Relaxed structures from a DFT study of an adlayer of NH3 on Si-terminated tetragonal MoSi2(112)

They can include metastable forms and reference structures, such as a clean host or a free molecule. Learned potentials proposed many of the starting structures, and made any amorphous part.

A slab (H3Mo24NSi60), relaxed in rev-vdW-DF2 with the first 48 atoms held:
88
Lattice="12.8556 0 0 -3.222 9.6417 0 0 0 25" pbc="T T F"
Si 3.178 3.18 6
Si 9.606 3.18 6
Si -0.039 6.394 6
Si 6.389 6.394 6
Si 3.172 9.608 6
Si 9.6 9.608 6
Si 5.609 2.397 6.673
Si 12.036 2.397 6.673
Si 2.392 5.611 6.673
Si 8.82 5.611 6.673
Si -0.825 8.825 6.673
Si 5.603 8.825 6.673
Mo 1.581 1.583 7.321
Mo 8.009 1.583 7.321
Mo 4.793 4.797 7.321
Mo 11.22 4.797 7.321
Mo 1.576 8.011 7.321
Mo 8.004 8.011 7.321
Si 3.982 0.769 7.968
Si 10.41 0.769 7.968
Si 0.765 3.983 7.968
Si 7.193 3.983 7.968
Si 3.977 7.197 7.968
Si 10.404 7.197 7.968
Si 3.196 3.199 8.641
Si 9.624 3.199 8.641
Si -0.02 6.413 8.641
Si 6.407 6.413 8.641
Si 3.191 9.627 8.641
Si 9.619 9.627 8.641
Mo 5.597 2.385 9.289
Mo 12.024 2.385 9.289
Mo 2.38 5.599 9.289
Mo 8.808 5.599 9.289
Mo -0.836 8.813 9.289
Mo 5.591 8.813 9.289
Si 1.57 1.571 9.937
Si 7.997 1.571 9.937
Si 4.781 4.785 9.937
Si 11.209 4.785 9.937
Si 1.564 7.999 9.937
Si 7.992 7.999 9.937
Si 4 0.787 10.609
Si 10.428 0.787 10.609
Si 0.784 4.001 10.609
Si 7.212 4.001 10.609
Si 3.995 7.215 10.609
Si 10.423 7.215 10.609
Mo 3.19 3.19 11.268
Mo 9.619 3.186 11.258
Mo -0.028 6.404 11.26
Mo 6.397 6.404 11.262
Mo 3.186 9.621 11.277
Mo 9.609 9.616 11.262
Si 5.605 2.412 11.819
Si 8.826 5.619 11.846
Si -0.832 8.828 11.85
Si 12.035 2.402 11.852
Si 2.392 5.616 11.855
Si 5.605 8.825 11.854
Si 1.586 1.569 12.732
Si 8.031 1.578 12.71
Si 4.802 4.784 12.738
Si 11.228 4.782 12.737
Si 1.581 7.995 12.723
Si 8.012 7.994 12.729
Mo 4.018 0.806 13.167
Mo 10.449 0.807 13.171
Mo 0.809 4.023 13.168
Mo 7.236 4.014 13.165
Mo -2.41 7.235 13.177
Mo 4.019 7.235 13.178
Si 3.223 3.148 13.86
Si 9.646 3.152 13.858
Si 0.005 6.367 13.856
Si 6.43 6.352 13.861
Si 3.2 9.574 13.863
Si 9.641 9.582 13.859
Si -0.615 2.312 14.333
Si 5.847 2.268 14.317
Si 2.591 5.523 14.341
Si 9.005 5.522 14.319
Si -0.603 8.735 14.325
Si 5.829 8.718 14.333
N 5.622 2.269 16.322
H 4.975 1.52 16.604
H 5.231 3.173 16.614
H 6.526 2.136 16.791

A slab (H3Mo24NSi60), relaxed in rev-vdW-DF2 with the first 48 atoms held:
88
Lattice="12.8556 0 0 -3.222 9.6417 0 0 0 25" pbc="T T F"
Si 3.178 3.18 6
Si 9.606 3.18 6
Si -0.039 6.394 6
Si 6.389 6.394 6
Si 3.172 9.608 6
Si 9.6 9.608 6
Si 5.609 2.397 6.673
Si 12.036 2.397 6.673
Si 2.392 5.611 6.673
Si 8.82 5.611 6.673
Si -0.825 8.825 6.673
Si 5.603 8.825 6.673
Mo 1.581 1.583 7.321
Mo 8.009 1.583 7.321
Mo 4.793 4.797 7.321
Mo 11.22 4.797 7.321
Mo 1.576 8.011 7.321
Mo 8.004 8.011 7.321
Si 3.982 0.769 7.968
Si 10.41 0.769 7.968
Si 0.765 3.983 7.968
Si 7.193 3.983 7.968
Si 3.977 7.197 7.968
Si 10.404 7.197 7.968
Si 3.196 3.199 8.641
Si 9.624 3.199 8.641
Si -0.02 6.413 8.641
Si 6.407 6.413 8.641
Si 3.191 9.627 8.641
Si 9.619 9.627 8.641
Mo 5.597 2.385 9.289
Mo 12.024 2.385 9.289
Mo 2.38 5.599 9.289
Mo 8.808 5.599 9.289
Mo -0.836 8.813 9.289
Mo 5.591 8.813 9.289
Si 1.57 1.571 9.937
Si 7.997 1.571 9.937
Si 4.781 4.785 9.937
Si 11.209 4.785 9.937
Si 1.564 7.999 9.937
Si 7.992 7.999 9.937
Si 4 0.787 10.609
Si 10.428 0.787 10.609
Si 0.784 4.001 10.609
Si 7.212 4.001 10.609
Si 3.995 7.215 10.609
Si 10.423 7.215 10.609
Mo 3.189 3.19 11.257
Mo 9.619 3.189 11.259
Mo -0.029 6.405 11.259
Mo 6.4 6.404 11.267
Mo 3.183 9.618 11.257
Mo 9.61 9.618 11.259
Si 12.042 2.402 11.847
Si -0.823 8.832 11.85
Si 5.591 8.828 11.85
Si 5.61 2.405 11.859
Si 2.4 5.614 11.857
Si 8.817 5.606 11.854
Si 8.02 1.572 12.74
Si 4.806 4.794 12.718
Si 11.224 4.794 12.742
Si 1.576 8.005 12.735
Si 8.018 8.002 12.693
Si 1.588 1.582 12.754
Mo 4.024 0.808 13.166
Mo 10.453 0.805 13.165
Mo 0.807 4.023 13.165
Mo 7.244 4.014 13.158
Mo -2.415 7.237 13.167
Mo 4.012 7.238 13.165
Si 3.222 9.584 13.847
Si 3.229 3.184 13.851
Si 9.64 3.193 13.851
Si -0.009 6.394 13.851
Si 9.628 9.608 13.851
Si 6.348 6.293 14.059
Si 5.806 2.296 14.349
Si -0.716 2.394 14.327
Si 2.496 5.594 14.347
Si 8.881 5.641 14.327
Si 5.864 8.687 14.298
Si -0.71 8.812 14.332
H 5.656 4.716 15.953
N 5.809 5.737 15.971
H 4.935 6.2 16.252
H 6.551 5.941 16.651

A slab (H12Mo24N4Si60), relaxed in rev-vdW-DF2 with the first 48 atoms held:
100
Lattice="12.8556 0 0 -3.222 9.6417 0 0 0 25" pbc="T T F"
Si 3.178 3.18 6
Si 9.606 3.18 6
Si -0.039 6.394 6
Si 6.389 6.394 6
Si 3.172 9.608 6
Si 9.6 9.608 6
Si 5.609 2.397 6.673
Si 12.036 2.397 6.673
Si 2.392 5.611 6.673
Si 8.82 5.611 6.673
Si -0.825 8.825 6.673
Si 5.603 8.825 6.673
Mo 1.581 1.583 7.321
Mo 8.009 1.583 7.321
Mo 4.793 4.797 7.321
Mo 11.22 4.797 7.321
Mo 1.576 8.011 7.321
Mo 8.004 8.011 7.321
Si 3.982 0.769 7.968
Si 10.41 0.769 7.968
Si 0.765 3.983 7.968
Si 7.193 3.983 7.968
Si 3.977 7.197 7.968
Si 10.404 7.197 7.968
Si 3.196 3.199 8.641
Si 9.624 3.199 8.641
Si -0.02 6.413 8.641
Si 6.407 6.413 8.641
Si 3.191 9.627 8.641
Si 9.619 9.627 8.641
Mo 5.597 2.385 9.289
Mo 12.024 2.385 9.289
Mo 2.38 5.599 9.289
Mo 8.808 5.599 9.289
Mo -0.836 8.813 9.289
Mo 5.591 8.813 9.289
Si 1.57 1.571 9.937
Si 7.997 1.571 9.937
Si 4.781 4.785 9.937
Si 11.209 4.785 9.937
Si 1.564 7.999 9.937
Si 7.992 7.999 9.937
Si 4 0.787 10.609
Si 10.428 0.787 10.609
Si 0.784 4.001 10.609
Si 7.212 4.001 10.609
Si 3.995 7.215 10.609
Si 10.423 7.215 10.609
Mo 3.189 3.187 11.266
Mo 9.617 3.187 11.266
Mo -0.029 6.406 11.273
Mo 6.398 6.405 11.273
Mo 3.186 9.616 11.288
Mo 9.614 9.616 11.288
Si 5.603 2.412 11.813
Si 12.03 2.411 11.813
Si 2.393 5.612 11.849
Si 8.822 5.612 11.849
Si -0.83 8.827 11.824
Si 5.597 8.826 11.824
Si 1.598 1.567 12.716
Si 8.026 1.567 12.716
Si 4.797 4.774 12.734
Si 11.224 4.774 12.735
Si 1.592 7.997 12.705
Si 8.021 7.996 12.704
Mo 4.013 0.795 13.17
Mo 10.441 0.794 13.171
Mo 0.807 4.009 13.169
Mo 7.235 4.01 13.169
Mo 4.01 7.229 13.186
Mo 10.438 7.229 13.185
Si 3.214 3.126 13.864
Si 9.642 3.126 13.864
Si -0.005 6.346 13.857
Si 6.423 6.347 13.856
Si 3.199 9.568 13.893
Si 9.628 9.566 13.893
Si -0.592 2.267 14.295
Si 5.835 2.269 14.294
Si 2.607 5.489 14.327
Si 9.034 5.489 14.328
Si -0.568 8.688 14.325
Si 5.86 8.687 14.326
N 5.599 2.459 16.312
N 12.026 2.458 16.313
N -0.873 8.456 16.35
H 5.025 3.303 16.447
H 11.453 3.304 16.446
H -1.611 7.741 16.447
H 4.819 7.735 16.446
N 5.551 8.456 16.35
H 5.108 1.65 16.719
H 11.531 1.651 16.718
H 0.078 2.6 16.773
H 6.508 2.604 16.77
H -0.014 8.135 16.814
H 6.41 8.144 16.819
H -1.186 9.334 16.779
H 5.229 9.332 16.776

A slab (H12Mo24N4Si60), relaxed in rev-vdW-DF2 with the first 48 atoms held:
100
Lattice="12.8556 0 0 -3.222 9.6417 0 0 0 25" pbc="T T F"
Si 3.178 3.18 6
Si 9.606 3.18 6
Si -0.039 6.394 6
Si 6.389 6.394 6
Si 3.172 9.608 6
Si 9.6 9.608 6
Si 5.609 2.397 6.673
Si 12.036 2.397 6.673
Si 2.392 5.611 6.673
Si 8.82 5.611 6.673
Si -0.825 8.825 6.673
Si 5.603 8.825 6.673
Mo 1.581 1.583 7.321
Mo 8.009 1.583 7.321
Mo 4.793 4.797 7.321
Mo 11.22 4.797 7.321
Mo 1.576 8.011 7.321
Mo 8.004 8.011 7.321
Si 3.982 0.769 7.968
Si 10.41 0.769 7.968
Si 0.765 3.983 7.968
Si 7.193 3.983 7.968
Si 3.977 7.197 7.968
Si 10.404 7.197 7.968
Si 3.196 3.199 8.641
Si 9.624 3.199 8.641
Si -0.02 6.413 8.641
Si 6.407 6.413 8.641
Si 3.191 9.627 8.641
Si 9.619 9.627 8.641
Mo 5.597 2.385 9.289
Mo 12.024 2.385 9.289
Mo 2.38 5.599 9.289
Mo 8.808 5.599 9.289
Mo -0.836 8.813 9.289
Mo 5.591 8.813 9.289
Si 1.57 1.571 9.937
Si 7.997 1.571 9.937
Si 4.781 4.785 9.937
Si 11.209 4.785 9.937
Si 1.564 7.999 9.937
Si 7.992 7.999 9.937
Si 4 0.787 10.609
Si 10.428 0.787 10.609
Si 0.784 4.001 10.609
Si 7.212 4.001 10.609
Si 3.995 7.215 10.609
Si 10.423 7.215 10.609
Mo 3.19 3.187 11.266
Mo 9.617 3.187 11.265
Mo -0.03 6.405 11.273
Mo 6.398 6.406 11.273
Mo 3.186 9.616 11.288
Mo 9.614 9.616 11.288
Si 5.602 2.412 11.813
Si 12.03 2.412 11.813
Si 2.394 5.612 11.849
Si 8.821 5.612 11.849
Si -0.83 8.827 11.824
Si 5.597 8.826 11.824
Si 1.598 1.567 12.716
Si 8.026 1.567 12.716
Si 4.797 4.774 12.735
Si 11.224 4.774 12.734
Si 1.593 7.997 12.704
Si 8.02 7.997 12.704
Mo 4.013 0.794 13.17
Mo 10.441 0.794 13.171
Mo 0.807 4.01 13.169
Mo 7.235 4.01 13.169
Mo 4.01 7.229 13.185
Mo 10.438 7.229 13.185
Si 3.214 3.126 13.864
Si 9.641 3.127 13.864
Si -0.005 6.347 13.857
Si 6.423 6.347 13.856
Si 3.199 9.567 13.893
Si 9.627 9.567 13.893
Si -0.592 2.268 14.295
Si 5.835 2.269 14.294
Si 2.606 5.489 14.328
Si 9.034 5.49 14.328
Si -0.566 8.686 14.325
Si 5.861 8.687 14.325
N 5.596 2.463 16.312
N 12.021 2.458 16.312
N -0.879 8.459 16.35
N 5.545 8.456 16.35
H 5.015 3.303 16.442
H 11.445 3.301 16.444
H -1.607 7.736 16.446
H 4.818 7.731 16.442
H 11.529 1.648 16.715
H 5.112 1.652 16.721
H 0.071 2.604 16.775
H 6.504 2.617 16.77
H -0.019 8.154 16.823
H 6.404 8.151 16.824
H -1.207 9.336 16.77
H 5.214 9.331 16.772

A slab (H18Mo24N6Si60), relaxed in rev-vdW-DF2 with the first 48 atoms held:
108
Lattice="12.8556 0 0 -3.222 9.6417 0 0 0 25" pbc="T T F"
Si 3.178 3.18 6
Si 9.606 3.18 6
Si -0.039 6.394 6
Si 6.389 6.394 6
Si 3.172 9.608 6
Si 9.6 9.608 6
Si 5.609 2.397 6.673
Si 12.036 2.397 6.673
Si 2.392 5.611 6.673
Si 8.82 5.611 6.673
Si -0.825 8.825 6.673
Si 5.603 8.825 6.673
Mo 1.581 1.583 7.321
Mo 8.009 1.583 7.321
Mo 4.793 4.797 7.321
Mo 11.22 4.797 7.321
Mo 1.576 8.011 7.321
Mo 8.004 8.011 7.321
Si 3.982 0.769 7.968
Si 10.41 0.769 7.968
Si 0.765 3.983 7.968
Si 7.193 3.983 7.968
Si 3.977 7.197 7.968
Si 10.404 7.197 7.968
Si 3.196 3.199 8.641
Si 9.624 3.199 8.641
Si -0.02 6.413 8.641
Si 6.407 6.413 8.641
Si 3.191 9.627 8.641
Si 9.619 9.627 8.641
Mo 5.597 2.385 9.289
Mo 12.024 2.385 9.289
Mo 2.38 5.599 9.289
Mo 8.808 5.599 9.289
Mo -0.836 8.813 9.289
Mo 5.591 8.813 9.289
Si 1.57 1.571 9.937
Si 7.997 1.571 9.937
Si 4.781 4.785 9.937
Si 11.209 4.785 9.937
Si 1.564 7.999 9.937
Si 7.992 7.999 9.937
Si 4 0.787 10.609
Si 10.428 0.787 10.609
Si 0.784 4.001 10.609
Si 7.212 4.001 10.609
Si 3.995 7.215 10.609
Si 10.423 7.215 10.609
Mo 3.191 3.19 11.279
Mo 9.619 3.19 11.279
Mo -0.025 6.404 11.279
Mo 6.402 6.404 11.279
Mo 3.186 9.618 11.279
Mo 9.614 9.618 11.279
Si 5.604 2.4 11.823
Si 12.032 2.401 11.823
Si 2.387 5.614 11.823
Si 8.815 5.614 11.823
Si -0.829 8.828 11.823
Si 5.599 8.828 11.823
Si 1.595 1.568 12.712
Si 8.023 1.568 12.712
Si 4.806 4.782 12.712
Si 11.234 4.782 12.712
Si 1.59 7.996 12.712
Si 8.018 7.995 12.712
Mo 4.012 0.79 13.169
Mo 10.44 0.79 13.169
Mo 0.796 4.003 13.169
Mo 7.223 4.003 13.168
Mo 4.006 7.217 13.169
Mo 10.435 7.218 13.169
Si 3.206 3.132 13.875
Si 9.633 3.132 13.875
Si -0.011 6.345 13.875
Si 6.417 6.346 13.875
Si 3.2 9.559 13.875
Si 9.629 9.559 13.876
Si -0.602 2.271 14.321
Si 5.824 2.272 14.321
Si 2.609 5.484 14.321
Si 9.035 5.486 14.321
Si -0.609 8.699 14.321
Si 5.819 8.699 14.321
N 5.557 2.209 16.36
N 11.977 2.213 16.359
N 2.331 5.426 16.359
N 8.764 5.425 16.36
N -0.877 8.636 16.36
N 5.544 8.637 16.36
H 4.948 1.408 16.588
H 11.341 1.43 16.581
H 1.692 4.646 16.579
H 8.145 4.63 16.585
H -1.482 7.831 16.587
H 4.916 7.848 16.581
H 5.093 3.078 16.662
H 11.537 3.094 16.661
H 1.896 6.309 16.661
H 8.309 6.298 16.662
H -1.348 9.501 16.661
H 5.097 9.514 16.663
H 0.007 2.101 16.873
H 6.449 2.125 16.869
H 3.216 5.308 16.873
H 9.654 5.33 16.87
H 6.432 8.531 16.872
H 0.014 8.557 16.87

A slab (H18Mo24N6Si60), relaxed in rev-vdW-DF2 with the first 48 atoms held:
108
Lattice="12.8556 0 0 -3.222 9.6417 0 0 0 25" pbc="T T F"
Si 3.178 3.18 6
Si 9.606 3.18 6
Si -0.039 6.394 6
Si 6.389 6.394 6
Si 3.172 9.608 6
Si 9.6 9.608 6
Si 5.609 2.397 6.673
Si 12.036 2.397 6.673
Si 2.392 5.611 6.673
Si 8.82 5.611 6.673
Si -0.825 8.825 6.673
Si 5.603 8.825 6.673
Mo 1.581 1.583 7.321
Mo 8.009 1.583 7.321
Mo 4.793 4.797 7.321
Mo 11.22 4.797 7.321
Mo 1.576 8.011 7.321
Mo 8.004 8.011 7.321
Si 3.982 0.769 7.968
Si 10.41 0.769 7.968
Si 0.765 3.983 7.968
Si 7.193 3.983 7.968
Si 3.977 7.197 7.968
Si 10.404 7.197 7.968
Si 3.196 3.199 8.641
Si 9.624 3.199 8.641
Si -0.02 6.413 8.641
Si 6.407 6.413 8.641
Si 3.191 9.627 8.641
Si 9.619 9.627 8.641
Mo 5.597 2.385 9.289
Mo 12.024 2.385 9.289
Mo 2.38 5.599 9.289
Mo 8.808 5.599 9.289
Mo -0.836 8.813 9.289
Mo 5.591 8.813 9.289
Si 1.57 1.571 9.937
Si 7.997 1.571 9.937
Si 4.781 4.785 9.937
Si 11.209 4.785 9.937
Si 1.564 7.999 9.937
Si 7.992 7.999 9.937
Si 4 0.787 10.609
Si 10.428 0.787 10.609
Si 0.784 4.001 10.609
Si 7.212 4.001 10.609
Si 3.995 7.215 10.609
Si 10.423 7.215 10.609
Mo 3.191 3.19 11.279
Mo 9.619 3.19 11.279
Mo -0.025 6.404 11.279
Mo 6.403 6.404 11.279
Mo 3.186 9.618 11.279
Mo 9.614 9.618 11.279
Si 5.604 2.4 11.823
Si 12.032 2.401 11.823
Si 2.387 5.614 11.823
Si 8.815 5.614 11.823
Si -0.829 8.828 11.823
Si 5.599 8.828 11.823
Si 1.595 1.568 12.712
Si 8.023 1.568 12.712
Si 4.806 4.782 12.712
Si 11.234 4.782 12.712
Si 1.59 7.995 12.712
Si 8.018 7.996 12.712
Mo 4.012 0.79 13.169
Mo 10.44 0.79 13.169
Mo 0.795 4.004 13.169
Mo 7.223 4.003 13.169
Mo 4.007 7.218 13.168
Mo 10.434 7.217 13.168
Si 3.206 3.132 13.876
Si 9.633 3.132 13.876
Si -0.011 6.346 13.875
Si 6.417 6.346 13.875
Si 3.201 9.559 13.874
Si 9.628 9.559 13.875
Si -0.603 2.271 14.321
Si 5.825 2.27 14.321
Si 2.608 5.486 14.32
Si 9.035 5.486 14.32
Si -0.609 8.7 14.321
Si 5.819 8.699 14.321
N 5.559 2.198 16.361
N 11.983 2.204 16.36
N 2.333 5.43 16.359
N 8.761 5.428 16.359
N -0.883 8.636 16.36
N 5.543 8.636 16.36
H 4.973 1.379 16.586
H 11.384 1.393 16.585
H 1.683 4.659 16.58
H 8.11 4.658 16.579
H 4.919 7.843 16.579
H -1.517 7.851 16.579
H 5.067 3.051 16.665
H 11.504 3.064 16.662
H 1.911 6.319 16.663
H 8.342 6.318 16.666
H -1.323 9.516 16.665
H 5.089 9.509 16.662
H 0.019 2.132 16.872
H 6.453 2.14 16.87
H 3.217 5.3 16.871
H 9.645 5.294 16.87
H 0.004 8.523 16.872
H 6.43 8.536 16.874

A slab (H18Mo24N6Si60), relaxed in rev-vdW-DF2 with the first 48 atoms held:
108
Lattice="12.8556 0 0 -3.222 9.6417 0 0 0 25" pbc="T T F"
Si 3.178 3.18 6
Si 9.606 3.18 6
Si -0.039 6.394 6
Si 6.389 6.394 6
Si 3.172 9.608 6
Si 9.6 9.608 6
Si 5.609 2.397 6.673
Si 12.036 2.397 6.673
Si 2.392 5.611 6.673
Si 8.82 5.611 6.673
Si -0.825 8.825 6.673
Si 5.603 8.825 6.673
Mo 1.581 1.583 7.321
Mo 8.009 1.583 7.321
Mo 4.793 4.797 7.321
Mo 11.22 4.797 7.321
Mo 1.576 8.011 7.321
Mo 8.004 8.011 7.321
Si 3.982 0.769 7.968
Si 10.41 0.769 7.968
Si 0.765 3.983 7.968
Si 7.193 3.983 7.968
Si 3.977 7.197 7.968
Si 10.404 7.197 7.968
Si 3.196 3.199 8.641
Si 9.624 3.199 8.641
Si -0.02 6.413 8.641
Si 6.407 6.413 8.641
Si 3.191 9.627 8.641
Si 9.619 9.627 8.641
Mo 5.597 2.385 9.289
Mo 12.024 2.385 9.289
Mo 2.38 5.599 9.289
Mo 8.808 5.599 9.289
Mo -0.836 8.813 9.289
Mo 5.591 8.813 9.289
Si 1.57 1.571 9.937
Si 7.997 1.571 9.937
Si 4.781 4.785 9.937
Si 11.209 4.785 9.937
Si 1.564 7.999 9.937
Si 7.992 7.999 9.937
Si 4 0.787 10.609
Si 10.428 0.787 10.609
Si 0.784 4.001 10.609
Si 7.212 4.001 10.609
Si 3.995 7.215 10.609
Si 10.423 7.215 10.609
Mo 3.189 3.191 11.249
Mo 9.617 3.191 11.249
Mo -0.028 6.404 11.249
Mo 6.4 6.405 11.249
Mo 3.183 9.618 11.249
Mo 9.611 9.618 11.249
Si 5.606 2.394 11.854
Si 12.033 2.394 11.853
Si 2.389 5.609 11.854
Si 8.817 5.609 11.853
Si -0.828 8.822 11.854
Si 5.6 8.822 11.853
Si 1.58 1.577 12.731
Si 8.008 1.577 12.732
Si 4.792 4.791 12.731
Si 11.219 4.791 12.731
Si 1.574 8.005 12.732
Si 8.002 8.004 12.733
Mo 4.023 0.807 13.158
Mo 10.45 0.807 13.158
Mo 0.807 4.021 13.158
Mo 7.234 4.021 13.158
Mo -2.41 7.234 13.158
Mo 4.018 7.235 13.158
Si 3.167 3.158 13.966
Si 9.596 3.158 13.967
Si -0.049 6.372 13.966
Si 6.379 6.373 13.967
Si 3.161 9.587 13.967
Si 9.591 9.585 13.966
Si -0.77 2.398 14.334
Si 5.658 2.397 14.335
Si 2.445 5.608 14.335
Si 8.871 5.612 14.334
Si -0.773 8.824 14.335
Si 5.651 8.827 14.335
H 2.611 1.493 15.915
N 2.555 2.524 15.929
N 8.973 2.533 15.931
H -0.609 4.706 15.911
N -0.657 5.737 15.929
N 5.763 5.742 15.93
H 2.639 7.925 15.933
N 2.548 8.953 15.929
N 8.966 8.961 15.93
H 9.157 1.52 15.991
H 7.957 2.701 15.987
H 5.887 4.718 15.952
H 4.763 5.97 16.028
H 9.143 7.947 15.986
H 7.952 9.136 15.989
H 1.558 9.212 16.048
H 1.578 2.815 16.069
H -1.631 6.034 16.076
H 3.157 2.896 16.672
H 9.459 3.03 16.684
H -0.048 6.101 16.671
H 6.309 6.179 16.68
H 3.121 9.36 16.677
H 9.458 9.452 16.684
